Relaxed structures from a DFT study of the reaction Hf(NMe2)4 → Hf(NMe2)3* + NMe2* (dissociative adsorption) on bare Rh(111)

They can include metastable forms and reference structures, such as a clean host or a free molecule. Learned potentials proposed many of the starting structures, and made any amorphous part.

A slab (C8H24HfN4Rh64, net moment 1.7 μB), relaxed in r2SCAN+rVV10 with the first 32 atoms held:
101
Lattice="10.7142 0 0 -5.3571 9.2788 0 0 0 25" pbc="T T F"
Rh 0 1.546 6
Rh 2.679 1.546 6
Rh 5.357 1.546 6
Rh 8.036 1.546 6
Rh -1.339 3.866 6
Rh 1.339 3.866 6
Rh 4.018 3.866 6
Rh 6.696 3.866 6
Rh -2.679 6.186 6
Rh 0 6.186 6
Rh 2.679 6.186 6
Rh 5.357 6.186 6
Rh -4.018 8.506 6
Rh -1.339 8.506 6
Rh 1.339 8.506 6
Rh 4.018 8.506 6
Rh 1.339 0.773 8.187
Rh 4.018 0.773 8.187
Rh 6.696 0.773 8.187
Rh 9.375 0.773 8.187
Rh 0 3.093 8.187
Rh 2.679 3.093 8.187
Rh 5.357 3.093 8.187
Rh 8.036 3.093 8.187
Rh -1.339 5.413 8.187
Rh 1.339 5.413 8.187
Rh 4.018 5.413 8.187
Rh 6.696 5.413 8.187
Rh -2.679 7.732 8.187
Rh 0 7.732 8.187
Rh 2.679 7.732 8.187
Rh 5.357 7.732 8.187
Rh 2.684 0.003 10.325
Rh 5.368 0.022 10.35
Rh 8.025 0.023 10.349
Rh 10.709 0.003 10.323
Rh 1.339 2.321 10.326
Rh 4.042 2.318 10.35
Rh 9.35 2.318 10.347
Rh -0.01 4.634 10.323
Rh 2.688 4.634 10.324
Rh 5.372 4.619 10.349
Rh 8.022 4.619 10.347
Rh -1.338 6.958 10.326
Rh 1.339 6.971 10.324
Rh 4.016 6.958 10.325
Rh 6.697 6.953 10.323
Rh 6.696 2.32 10.474
Rh 0.026 1.547 12.47
Rh 2.654 1.549 12.47
Rh -1.317 3.879 12.474
Rh 1.339 3.88 12.48
Rh 3.996 3.882 12.477
Rh -2.665 6.206 12.47
Rh 0.013 6.178 12.48
Rh 2.669 6.18 12.483
Rh 5.342 6.209 12.469
Rh -4.019 8.504 12.478
Rh -1.349 8.482 12.47
Rh 1.342 8.479 12.477
Rh 4.031 8.479 12.469
Rh 5.295 1.51 12.742
Rh 8.104 1.504 12.716
Rh 6.694 3.944 12.716
H -0.061 1.379 14.742
H 2.708 1.4 14.744
H -2.852 6.212 14.744
H -1.454 8.605 14.736
N 8.536 1.27 14.833
N 6.708 4.435 14.834
N 4.822 1.236 14.864
H 5.453 6.145 14.917
H 4.028 8.604 14.912
Hf 6.673 2.304 15.006
H -0.869 2.936 14.996
H 3.553 2.934 15.006
H 4.601 4.607 15.037
H -1.909 4.733 14.996
H 0.296 8.566 15.008
H 2.27 8.641 15.04
C -0.916 1.876 15.251
C 3.568 1.875 15.263
C 5.514 5.123 15.335
C -2.85 5.224 15.252
C -0.614 9.11 15.26
C 3.177 9.171 15.333
H -0.764 1.746 16.331
H 3.394 1.76 16.342
H -2.886 5.419 16.333
H -0.808 9.015 16.337
H 5.554 5.196 16.431
H 3.265 9.169 16.429
H 8.456 3.334 17.046
N 6.625 2.272 17.09
H 4.867 1.256 17.631
C 7.74 2.915 17.758
C 5.726 1.744 18.086
H 8.296 2.209 18.397
H 7.408 3.741 18.407
H 6.225 1.005 18.733
H 5.344 2.537 18.75

A slab (C8H24HfN4Rh64, net moment 1.6 μB), relaxed in r2SCAN+rVV10 with the first 32 atoms held:
101
Lattice="10.7142 0 0 -5.3571 9.2788 0 0 0 25" pbc="T T F"
Rh 0 1.546 6
Rh 2.679 1.546 6
Rh 5.357 1.546 6
Rh 8.036 1.546 6
Rh -1.339 3.866 6
Rh 1.339 3.866 6
Rh 4.018 3.866 6
Rh 6.696 3.866 6
Rh -2.679 6.186 6
Rh 0 6.186 6
Rh 2.679 6.186 6
Rh 5.357 6.186 6
Rh -4.018 8.506 6
Rh -1.339 8.506 6
Rh 1.339 8.506 6
Rh 4.018 8.506 6
Rh 1.339 0.773 8.187
Rh 4.018 0.773 8.187
Rh 6.696 0.773 8.187
Rh 9.375 0.773 8.187
Rh 0 3.093 8.187
Rh 2.679 3.093 8.187
Rh 5.357 3.093 8.187
Rh 8.036 3.093 8.187
Rh -1.339 5.413 8.187
Rh 1.339 5.413 8.187
Rh 4.018 5.413 8.187
Rh 6.696 5.413 8.187
Rh -2.679 7.732 8.187
Rh 0 7.732 8.187
Rh 2.679 7.732 8.187
Rh 5.357 7.732 8.187
Rh 2.691 -0.001 10.322
Rh 10.702 0 10.322
Rh 1.34 2.315 10.328
Rh 4.029 2.313 10.335
Rh 9.363 2.313 10.336
Rh -0.004 4.641 10.326
Rh 2.683 4.641 10.328
Rh 5.364 4.629 10.323
Rh 8.029 4.629 10.322
Rh -4.018 6.959 10.321
Rh -1.333 6.97 10.322
Rh 1.339 6.973 10.336
Rh 4.012 6.97 10.322
Rh 5.377 0.013 10.409
Rh 8.014 0.012 10.407
Rh 6.695 2.296 10.409
Rh 0.023 1.547 12.471
Rh 2.658 1.544 12.469
Rh -1.328 3.889 12.468
Rh 1.338 3.867 12.479
Rh 4.009 3.885 12.469
Rh 6.699 3.89 12.48
Rh -2.689 6.192 12.481
Rh -0.014 6.164 12.468
Rh 2.69 6.166 12.471
Rh 5.371 6.193 12.478
Rh -4.017 8.49 12.479
Rh -1.358 8.491 12.48
Rh 4.04 8.493 12.476
Rh 8.096 1.582 12.73
Rh 1.339 8.435 12.729
Rh 5.306 1.576 12.755
H -0.065 1.711 14.741
H 2.711 1.678 14.736
H 3.903 3.763 14.738
H 2.52 6.169 14.734
N 8.532 1.819 14.845
N 1.35 7.938 14.843
N 4.824 1.854 14.873
H -1.34 3.768 14.908
H 0.1 6.222 14.907
H 3.563 0.152 15.023
H 9.843 0.155 15.005
Hf 6.671 0.787 15.029
H 5.652 3.805 15.016
H 3.449 7.653 15.011
H -0.755 7.757 15.046
H 7.619 3.724 15.055
C 3.569 1.213 15.267
C 9.798 1.216 15.256
C 8.53 3.199 15.34
C 4.742 3.26 15.266
C 0.159 7.24 15.336
C 2.511 7.152 15.255
H -0.759 1.35 16.336
H 3.385 1.341 16.343
H 4.544 3.355 16.343
H 2.471 6.941 16.333
H 8.631 3.205 16.435
H 0.201 7.154 16.432
N 6.619 0.816 17.11
H 3.097 9.042 17.063
H 4.86 1.832 17.65
C 7.733 0.171 17.776
C 5.712 1.334 18.106
H 8.283 0.872 18.426
H 2.045 8.614 18.414
H 5.322 0.534 18.756
H 6.209 2.063 18.767

A slab (C8H24HfN4Rh64, net moment 1.8 μB), relaxed in r2SCAN+rVV10 with the first 32 atoms held:
101
Lattice="10.7142 0 0 -5.3571 9.2788 0 0 0 25" pbc="T T F"
Rh 0 1.546 6
Rh 2.679 1.546 6
Rh 5.357 1.546 6
Rh 8.036 1.546 6
Rh -1.339 3.866 6
Rh 1.339 3.866 6
Rh 4.018 3.866 6
Rh 6.696 3.866 6
Rh -2.679 6.186 6
Rh 0 6.186 6
Rh 2.679 6.186 6
Rh 5.357 6.186 6
Rh -4.018 8.506 6
Rh -1.339 8.506 6
Rh 1.339 8.506 6
Rh 4.018 8.506 6
Rh 1.339 0.773 8.187
Rh 4.018 0.773 8.187
Rh 6.696 0.773 8.187
Rh 9.375 0.773 8.187
Rh 0 3.093 8.187
Rh 2.679 3.093 8.187
Rh 5.357 3.093 8.187
Rh 8.036 3.093 8.187
Rh -1.339 5.413 8.187
Rh 1.339 5.413 8.187
Rh 4.018 5.413 8.187
Rh 6.696 5.413 8.187
Rh -2.679 7.732 8.187
Rh 0 7.732 8.187
Rh 2.679 7.732 8.187
Rh 5.357 7.732 8.187
Rh 0.008 0.001 10.338
Rh 8.028 0 10.337
Rh -1.34 2.32 10.342
Rh 1.34 2.324 10.318
Rh 6.696 2.326 10.318
Rh -2.683 4.646 10.345
Rh 0.001 4.645 10.342
Rh 1.338 6.957 10.335
Rh 4.018 6.953 10.336
Rh 6.697 6.957 10.338
Rh 4.016 2.321 10.356
Rh 2.693 4.628 10.356
Rh 5.341 4.627 10.36
Rh -1.34 6.981 10.36
Rh -2.664 9.275 10.35
Rh -0.015 9.278 10.35
Rh -0.002 1.543 12.497
Rh 2.655 1.541 12.491
Rh 5.384 1.544 12.493
Rh 8.039 1.544 12.496
Rh -1.34 3.86 12.503
Rh 1.326 3.859 12.483
Rh 6.711 3.855 12.489
Rh -2.678 6.177 12.496
Rh 0.002 6.175 12.492
Rh 2.683 6.19 12.487
Rh 5.354 6.188 12.493
Rh -4.027 8.509 12.493
Rh 1.349 8.506 12.487
Rh 4.02 8.507 12.494
Rh 4.015 3.851 12.695
Rh -1.335 8.51 12.693
N 3.996 3.869 14.791
N -1.313 8.498 14.785
H 7.191 0.905 14.857
Hf 4.021 1.547 14.936
H 0.848 2.179 14.854
H 1.894 4.106 14.932
H 5.199 5.621 14.905
H -2.516 6.746 14.906
H 0.789 8.265 14.924
H 6.093 4.077 15.002
H 2.813 5.626 15.006
H -0.127 6.743 15
H -3.41 8.293 15
C 2.815 4.562 15.306
C 5.169 4.584 15.294
C -2.485 7.785 15.292
C -0.131 7.808 15.299
C 7.065 1.306 15.871
C 0.975 1.785 15.871
H 7.699 2.206 15.94
H 0.338 0.889 15.95
N 2.361 1.47 16.138
N 5.679 1.619 16.14
H 2.8 4.515 16.406
H 5.132 4.649 16.39
H -2.448 7.723 16.388
H -0.114 7.855 16.399
H 7.465 0.564 16.58
H 0.58 2.535 16.575
C 2.491 0.909 17.47
C 5.551 2.185 17.471
H 1.787 0.076 17.616
H 3.497 0.521 17.647
H 4.543 2.572 17.649
H 6.253 3.019 17.612
H 5.769 1.443 18.254
H 2.275 1.653 18.253

A slab (C8H24HfN4Rh64, net moment 1.7 μB), relaxed in r2SCAN+rVV10 with the first 32 atoms held:
101
Lattice="10.7142 0 0 -5.3571 9.2788 0 0 0 25" pbc="T T F"
Rh 0 1.546 6
Rh 2.679 1.546 6
Rh 5.357 1.546 6
Rh 8.036 1.546 6
Rh -1.339 3.866 6
Rh 1.339 3.866 6
Rh 4.018 3.866 6
Rh 6.696 3.866 6
Rh -2.679 6.186 6
Rh 0 6.186 6
Rh 2.679 6.186 6
Rh 5.357 6.186 6
Rh -4.018 8.506 6
Rh -1.339 8.506 6
Rh 1.339 8.506 6
Rh 4.018 8.506 6
Rh 1.339 0.773 8.187
Rh 4.018 0.773 8.187
Rh 6.696 0.773 8.187
Rh 9.375 0.773 8.187
Rh 0 3.093 8.187
Rh 2.679 3.093 8.187
Rh 5.357 3.093 8.187
Rh 8.036 3.093 8.187
Rh -1.339 5.413 8.187
Rh 1.339 5.413 8.187
Rh 4.018 5.413 8.187
Rh 6.696 5.413 8.187
Rh -2.679 7.732 8.187
Rh 0 7.732 8.187
Rh 2.679 7.732 8.187
Rh 5.357 7.732 8.187
Rh 2.678 0.001 10.325
Rh 1.329 2.314 10.324
Rh 4.028 2.313 10.324
Rh 6.71 2.299 10.35
Rh 0 4.638 10.326
Rh 5.356 4.639 10.326
Rh 8.035 4.633 10.324
Rh 2.679 4.65 10.322
Rh -1.334 6.962 10.323
Rh 1.349 6.981 10.347
Rh 4.008 6.981 10.347
Rh 6.691 6.962 10.324
Rh 0.025 9.277 10.349
Rh 5.332 9.277 10.35
Rh 9.36 2.299 10.35
Rh 8.035 0 10.474
Rh 0.024 1.557 12.477
Rh 2.678 1.558 12.483
Rh 5.333 1.557 12.478
Rh -1.325 3.886 12.469
Rh 1.352 3.859 12.48
Rh 4.005 3.859 12.48
Rh 6.681 3.886 12.469
Rh -2.678 6.188 12.478
Rh -0.012 6.164 12.469
Rh 2.678 6.16 12.472
Rh 5.369 6.164 12.47
Rh -3.989 8.508 12.47
Rh -1.368 8.507 12.469
Rh 8.035 1.619 12.742
Rh 1.27 8.468 12.717
Rh 4.087 8.469 12.716
H 6.841 3.919 14.743
H 5.474 6.327 14.743
H -1.489 3.922 14.757
H -0.11 6.325 14.759
N 0.853 8.214 14.833
N 4.505 8.212 14.832
N 8.035 2.167 14.862
H -4.101 8.449 14.923
H -1.256 8.441 14.924
Hf 8.036 0.031 15.006
H 0.346 0.675 15.035
H 5.005 0.672 15.03
H -0.576 2.424 14.999
H 5.93 2.421 15
H 1.644 6.249 14.997
H 3.721 6.244 14.994
C -1.501 2.934 15.265
C 6.855 2.935 15.26
C 0.751 6.819 15.258
C 4.614 6.816 15.251
C -5.02 8.906 15.336
C -0.339 8.904 15.335
H -1.51 3.13 16.346
H 6.865 3.141 16.339
H 0.574 6.758 16.341
H 4.801 6.751 16.331
H -4.98 8.839 16.433
H -0.378 8.84 16.432
N 8.038 0.085 17.09
H 2.696 7.247 17.057
H 8.014 2.118 17.627
C 2.693 8.08 17.764
C 8.029 1.131 18.084
H 1.812 7.95 18.413
H 3.583 7.963 18.405
H 7.15 1.057 18.744
H 8.917 1.08 18.735

A slab (C8H24HfN4Rh64, net moment 2.2 μB), relaxed in r2SCAN+rVV10 with the first 32 atoms held:
101
Lattice="10.7142 0 0 -5.3571 9.2788 0 0 0 25" pbc="T T F"
Rh 0 1.546 6
Rh 2.679 1.546 6
Rh 5.357 1.546 6
Rh 8.036 1.546 6
Rh -1.339 3.866 6
Rh 1.339 3.866 6
Rh 4.018 3.866 6
Rh 6.696 3.866 6
Rh -2.679 6.186 6
Rh 0 6.186 6
Rh 2.679 6.186 6
Rh 5.357 6.186 6
Rh -4.018 8.506 6
Rh -1.339 8.506 6
Rh 1.339 8.506 6
Rh 4.018 8.506 6
Rh 1.339 0.773 8.187
Rh 4.018 0.773 8.187
Rh 6.696 0.773 8.187
Rh 9.375 0.773 8.187
Rh 0 3.093 8.187
Rh 2.679 3.093 8.187
Rh 5.357 3.093 8.187
Rh 8.036 3.093 8.187
Rh -1.339 5.413 8.187
Rh 1.339 5.413 8.187
Rh 4.018 5.413 8.187
Rh 6.696 5.413 8.187
Rh -2.679 7.732 8.187
Rh 0 7.732 8.187
Rh 2.679 7.732 8.187
Rh 5.357 7.732 8.187
Rh 5.347 0.015 10.334
Rh 8.034 0.007 10.333
Rh 6.69 2.307 10.327
Rh -2.679 4.646 10.32
Rh -0.002 4.636 10.326
Rh 2.678 4.625 10.323
Rh 5.355 4.63 10.32
Rh -4.015 6.973 10.342
Rh -1.35 6.968 10.32
Rh 1.334 6.97 10.329
Rh 4.016 6.964 10.323
Rh 2.67 0.006 10.408
Rh 1.345 2.305 10.354
Rh 4.028 2.288 10.414
Rh 9.362 2.305 10.361
Rh -5.342 9.277 10.357
Rh 6.699 3.92 12.448
Rh -0.03 1.551 12.482
Rh -1.33 3.881 12.48
Rh 1.322 3.901 12.474
Rh 4.02 3.896 12.485
Rh -2.653 6.182 12.477
Rh -0.005 6.187 12.496
Rh 2.668 6.183 12.485
Rh 5.324 6.169 12.465
Rh -1.311 8.491 12.531
Rh 1.331 8.461 12.466
Rh 3.997 8.493 12.474
Rh 8.026 1.57 12.585
Rh 2.675 1.641 12.678
Rh 5.431 1.569 12.673
Rh -4.089 8.444 12.688
N 6.859 1.588 14.288
H 6.781 3.707 14.576
H 1.529 8.759 14.622
Hf -2.398 9.112 14.74
N -4.285 8.124 14.848
N 2.552 1.922 14.882
H 0.452 2.194 14.892
H 5.736 6.115 14.935
H 3.865 3.593 15.004
H 1.388 3.681 15.046
H -3.212 6.291 14.966
H 10.375 0.402 15.071
C 7.035 2.781 15.122
H 4.334 8.053 15.081
C 6.961 0.43 15.175
H 4.619 2.021 15.264
C 1.353 2.618 15.34
H -0.368 6.735 15.348
C 6.564 6.739 15.317
C 5.192 8.662 15.41
C 3.714 2.598 15.461
H 8.077 2.864 15.453
H 7.923 0.439 15.704
H 6.146 0.439 15.912
H 6.39 2.737 16.011
C -0.473 7.169 16.348
N -1.334 8.329 16.308
H 1.274 2.571 16.437
H 6.548 6.714 16.416
H 3.585 2.729 16.545
H 5.225 8.638 16.51
H 0.538 7.423 16.706
H -0.87 6.392 17.021
H 3.194 0.526 17.566
C -1.468 8.955 17.606
H 4.851 0.063 17.983
H -1.855 8.255 18.362

A slab (C8H24HfN4Rh64, net moment 2.1 μB), relaxed in r2SCAN+rVV10 with the first 32 atoms held:
101
Lattice="10.7142 0 0 -5.3571 9.2788 0 0 0 25" pbc="T T F"
Rh 0 1.546 6
Rh 2.679 1.546 6
Rh 5.357 1.546 6
Rh 8.036 1.546 6
Rh -1.339 3.866 6
Rh 1.339 3.866 6
Rh 4.018 3.866 6
Rh 6.696 3.866 6
Rh -2.679 6.186 6
Rh 0 6.186 6
Rh 2.679 6.186 6
Rh 5.357 6.186 6
Rh -4.018 8.506 6
Rh -1.339 8.506 6
Rh 1.339 8.506 6
Rh 4.018 8.506 6
Rh 1.339 0.773 8.187
Rh 4.018 0.773 8.187
Rh 6.696 0.773 8.187
Rh 9.375 0.773 8.187
Rh 0 3.093 8.187
Rh 2.679 3.093 8.187
Rh 5.357 3.093 8.187
Rh 8.036 3.093 8.187
Rh -1.339 5.413 8.187
Rh 1.339 5.413 8.187
Rh 4.018 5.413 8.187
Rh 6.696 5.413 8.187
Rh -2.679 7.732 8.187
Rh 0 7.732 8.187
Rh 2.679 7.732 8.187
Rh 5.357 7.732 8.187
Rh 2.681 0.006 10.31
Rh 1.347 2.318 10.329
Rh 4.029 2.314 10.332
Rh 6.687 2.308 10.338
Rh 9.374 2.316 10.329
Rh -2.679 4.642 10.323
Rh 0.01 4.649 10.335
Rh 5.351 4.637 10.322
Rh -4.008 6.957 10.33
Rh 4.008 6.956 10.324
Rh 2.671 9.275 10.342
Rh 5.36 9.272 10.332
Rh 5.373 0.017 10.425
Rh 2.693 4.636 10.359
Rh -1.315 6.969 10.353
Rh 1.323 6.967 10.405
Rh 6.731 3.887 12.442
Rh 0 1.535 12.491
Rh 2.639 1.503 12.466
Rh 8.058 1.552 12.483
Rh -1.338 3.833 12.465
Rh 1.338 3.842 12.474
Rh -2.693 6.19 12.484
Rh 2.704 6.159 12.484
Rh 5.364 6.197 12.477
Rh -4.01 8.49 12.497
Rh -1.355 8.5 12.534
Rh 4.05 8.505 12.475
Rh 4.014 3.848 12.582
Rh 5.309 1.599 12.684
Rh -0.019 6.101 12.696
Rh 1.416 8.54 12.688
N 4.649 2.874 14.29
H 2.808 1.852 14.639
H 6.529 3.856 14.562
Hf -0.295 7.907 14.765
H -1.613 4.178 14.943
N -0.216 5.779 14.857
H 3.009 6.895 14.897
N 1.726 8.579 14.887
H 7.869 1.277 15.003
H -2.34 5.797 14.967
C 5.6 3.625 15.114
H 0.767 3.929 15.102
H 1.837 5.333 15.088
H 3.83 8.449 15.057
C 3.595 2.395 15.186
H 6.133 1.14 15.273
C -1.485 5.207 15.323
C 2.927 7.887 15.347
H -3.386 8.442 15.348
H 5.159 4.576 15.437
C 0.866 4.977 15.426
C 7.088 0.647 15.464
H 3.126 3.239 15.707
H 4.011 1.702 15.929
H 5.885 3.051 16.006
N -1.526 8.435 16.316
C -2.963 8.589 16.348
H -1.505 5.184 16.422
H 2.922 7.793 16.444
H 7.272 0.602 16.548
H 0.825 5 16.527
H 2.099 0.316 16.688
H -3.431 7.863 17.032
H 0.164 8.498 17.573
C -0.923 8.656 17.613
H 4.27 0.404 17.979
H -1.323 7.97 18.375

A slab (C8H24HfN4Rh64, net moment 2 μB), relaxed in r2SCAN+rVV10 with the first 32 atoms held:
101
Lattice="10.7142 0 0 -5.3571 9.2788 0 0 0 25" pbc="T T F"
Rh 0 1.546 6
Rh 2.679 1.546 6
Rh 5.357 1.546 6
Rh 8.036 1.546 6
Rh -1.339 3.866 6
Rh 1.339 3.866 6
Rh 4.018 3.866 6
Rh 6.696 3.866 6
Rh -2.679 6.186 6
Rh 0 6.186 6
Rh 2.679 6.186 6
Rh 5.357 6.186 6
Rh -4.018 8.506 6
Rh -1.339 8.506 6
Rh 1.339 8.506 6
Rh 4.018 8.506 6
Rh 1.339 0.773 8.187
Rh 4.018 0.773 8.187
Rh 6.696 0.773 8.187
Rh 9.375 0.773 8.187
Rh 0 3.093 8.187
Rh 2.679 3.093 8.187
Rh 5.357 3.093 8.187
Rh 8.036 3.093 8.187
Rh -1.339 5.413 8.187
Rh 1.339 5.413 8.187
Rh 4.018 5.413 8.187
Rh 6.696 5.413 8.187
Rh -2.679 7.732 8.187
Rh 0 7.732 8.187
Rh 2.679 7.732 8.187
Rh 5.357 7.732 8.187
Rh -0.001 0.009 10.332
Rh 2.685 0 10.33
Rh 5.355 0.009 10.337
Rh 1.339 2.321 10.329
Rh 4.033 2.317 10.345
Rh -0.019 4.64 10.348
Rh 2.679 4.636 10.34
Rh 5.354 4.64 10.316
Rh -4.011 6.956 10.336
Rh 1.336 6.959 10.336
Rh 4.02 6.962 10.337
Rh 2.674 9.274 10.313
Rh 6.676 2.311 10.382
Rh 9.358 2.339 10.358
Rh -2.673 4.63 10.37
Rh -1.34 6.981 10.368
Rh 0 1.542 12.484
Rh 8.05 1.528 12.516
Rh 2.646 1.572 12.454
Rh 1.352 3.88 12.482
Rh 4.031 3.882 12.495
Rh 6.674 3.873 12.509
Rh -2.686 6.211 12.497
Rh 0.014 6.194 12.482
Rh 2.696 6.181 12.497
Rh 5.366 6.189 12.491
Rh -4.027 8.502 12.489
Rh 1.395 8.486 12.47
Rh 4.032 8.509 12.493
Rh -1.321 8.538 12.596
Rh 5.373 1.508 12.736
Rh -1.316 3.885 12.702
N 4.593 0.328 14.284
H 2.829 1.521 14.541
H 1.004 8.464 14.653
H 4.531 3.746 14.842
N -1.158 3.966 14.841
H 9.696 0.327 14.884
Hf 7.764 2.739 14.867
H -0.372 5.929 14.906
H 0.151 2.31 15.024
H 0.96 3.892 14.999
H -2.144 5.83 15.035
C 3.538 0.901 15.121
C 0.156 8.915 15.191
C -1.208 5.344 15.329
C 0.067 3.348 15.357
H 4.952 5.32 15.533
H 2.962 0.104 15.607
C 4.988 4.234 15.714
H -0.377 8.116 15.721
C 9.273 0.212 15.89
H 5.92 0.343 15.92
H 3.98 1.553 15.886
N 6.338 3.762 15.903
H 3.449 8.493 15.927
N 8.31 1.257 16.182
H -1.113 5.369 16.424
H 0.065 3.368 16.457
H 10.106 0.216 16.611
H 4.361 4.017 16.594
C 6.912 4.327 17.114
H 6.948 5.425 17.074
H 7.939 3.969 17.273
C 7.789 1.074 17.523
H 7.38 0.059 17.652
H 6.989 1.782 17.739
H 6.336 4.042 18.007
H 8.575 1.195 18.284

A slab (C8H24HfN4Rh64, net moment 2.2 μB), relaxed in r2SCAN+rVV10 with the first 32 atoms held:
101
Lattice="10.7142 0 0 -5.3571 9.2788 0 0 0 25" pbc="T T F"
Rh 0 1.546 6
Rh 2.679 1.546 6
Rh 5.357 1.546 6
Rh 8.036 1.546 6
Rh -1.339 3.866 6
Rh 1.339 3.866 6
Rh 4.018 3.866 6
Rh 6.696 3.866 6
Rh -2.679 6.186 6
Rh 0 6.186 6
Rh 2.679 6.186 6
Rh 5.357 6.186 6
Rh -4.018 8.506 6
Rh -1.339 8.506 6
Rh 1.339 8.506 6
Rh 4.018 8.506 6
Rh 1.339 0.773 8.187
Rh 4.018 0.773 8.187
Rh 6.696 0.773 8.187
Rh 9.375 0.773 8.187
Rh 0 3.093 8.187
Rh 2.679 3.093 8.187
Rh 5.357 3.093 8.187
Rh 8.036 3.093 8.187
Rh -1.339 5.413 8.187
Rh 1.339 5.413 8.187
Rh 4.018 5.413 8.187
Rh 6.696 5.413 8.187
Rh -2.679 7.732 8.187
Rh 0 7.732 8.187
Rh 2.679 7.732 8.187
Rh 5.357 7.732 8.187
Rh 8.026 0.002 10.319
Rh -1.334 2.316 10.32
Rh 1.341 2.306 10.32
Rh 4.025 2.304 10.335
Rh 6.681 2.32 10.327
Rh -0.004 4.639 10.326
Rh 2.685 4.63 10.329
Rh 5.363 4.634 10.333
Rh 1.326 6.966 10.323
Rh 4.022 6.956 10.324
Rh -5.343 9.275 10.342
Rh 5.334 0.026 10.416
Rh 8.016 4.636 10.36
Rh -4.012 6.973 10.358
Rh -1.349 6.972 10.354
Rh -2.678 9.268 10.408
Rh 8.083 1.522 12.448
Rh 0.009 1.57 12.476
Rh 2.68 1.578 12.532
Rh -1.322 3.866 12.479
Rh 1.338 3.86 12.496
Rh 3.975 3.882 12.466
Rh -2.69 6.157 12.482
Rh 0.021 6.152 12.474
Rh 2.671 6.178 12.484
Rh 5.336 6.174 12.475
Rh 1.366 8.492 12.484
Rh 3.987 8.486 12.465
Rh 6.711 3.846 12.584
Rh 5.412 1.599 12.671
Rh -4.106 8.475 12.688
Rh -1.26 8.454 12.678
N 6.143 2.829 14.289
H 7.927 1.686 14.582
H 4.334 3.914 14.62
Hf 2.68 0.324 14.743
N -4.481 8.468 14.847
H -1.907 6.262 14.895
N -1.071 8.208 14.88
H 4.151 8.892 14.929
H -0.158 1.045 14.97
H -0.15 6.312 15.048
H 1.036 8.482 14.992
C 7.265 2.386 15.122
H 6.854 6.459 15.059
H 5.105 6.704 15.094
H 5.428 0.657 15.249
C 5.192 3.5 15.175
C 10.466 0.007 15.316
C -1.083 6.823 15.341
H 1.575 3.208 15.357
H 7.87 3.244 15.436
C 6.072 7.13 15.411
C 0.106 8.864 15.451
H 5.682 4.327 15.704
H 4.79 2.791 15.91
H 6.903 1.867 16.021
N 2.548 1.621 16.327
H 10.432 0.002 16.415
C 1.936 2.931 16.354
H -1.162 6.781 16.439
H 6.084 7.169 16.511
H 0.157 8.691 16.536
H 2.65 3.708 16.673
H 1.084 2.965 17.052
H 3.479 0.221 17.597
C 3.056 1.233 17.625
H 3.853 1.909 17.978
H 2.267 1.235 18.392
